Relaxed crystal structures

YSiH (Cmcm), relaxed in r2SCAN:
{"group": "Cmcm", "cell": {"a": 3.989, "b": 11.777, "c": 3.841}, "sites": [["Y", "4c", 0, 0.1466, 0.25], ["Si", "4c", 0, 0.443, 0.25], ["H", "4c", 0, 0.7452, 0.25]]}

Y2SiP (Cmcm), relaxed in r2SCAN:
{"group": "Cmcm", "cell": {"a": 4.152, "b": 22.205, "c": 3.908}, "sites": [["Y", "4c", 0, 0.0661, 0.25], ["Y", "4c", 0, 0.313, 0.25], ["Si", "4c", 0, 0.4638, 0.25], ["P", "4c", 0, 0.1879, 0.25]]}

LiYSiO4 (P21/c), relaxed in r2SCAN:
{"group": "P2_1/c", "cell": {"a": 5.407, "b": 6.183, "c": 10.835, "beta": 113.59}, "sites": [["Li", "4e", 0.08, 0.1344, 0.4308], ["Y", "4e", 0.4466, 0.6177, 0.6523], ["Si", "4e", 0.0947, 0.6512, 0.3588], ["O", "4e", 0.1843, 0.6633, 0.9747], ["O", "4e", 0.2252, 0.0712, 0.9447], ["O", "4e", 0.2311, 0.1403, 0.2236], ["O", "4e", 0.2393, 0.6615, 0.2518]]}

KYSiS4 (P21), relaxed in r2SCAN:
{"group": "P2_1", "cell": {"a": 6.409, "b": 6.622, "c": 8.581, "beta": 107.34}, "sites": [["K", "2a", 0.2306, 0, 0.435], ["Y", "2a", 0.2702, 0.0213, 0.9499], ["Si", "2a", 0.2777, 0.484, 0.175], ["S", "2a", 0.0795, 0.4302, 0.9325], ["S", "2a", 0.0805, 0.485, 0.3307], ["S", "2a", 0.4746, 0.7481, 0.2016], ["S", "2a", 0.4824, 0.7524, 0.7782]]}
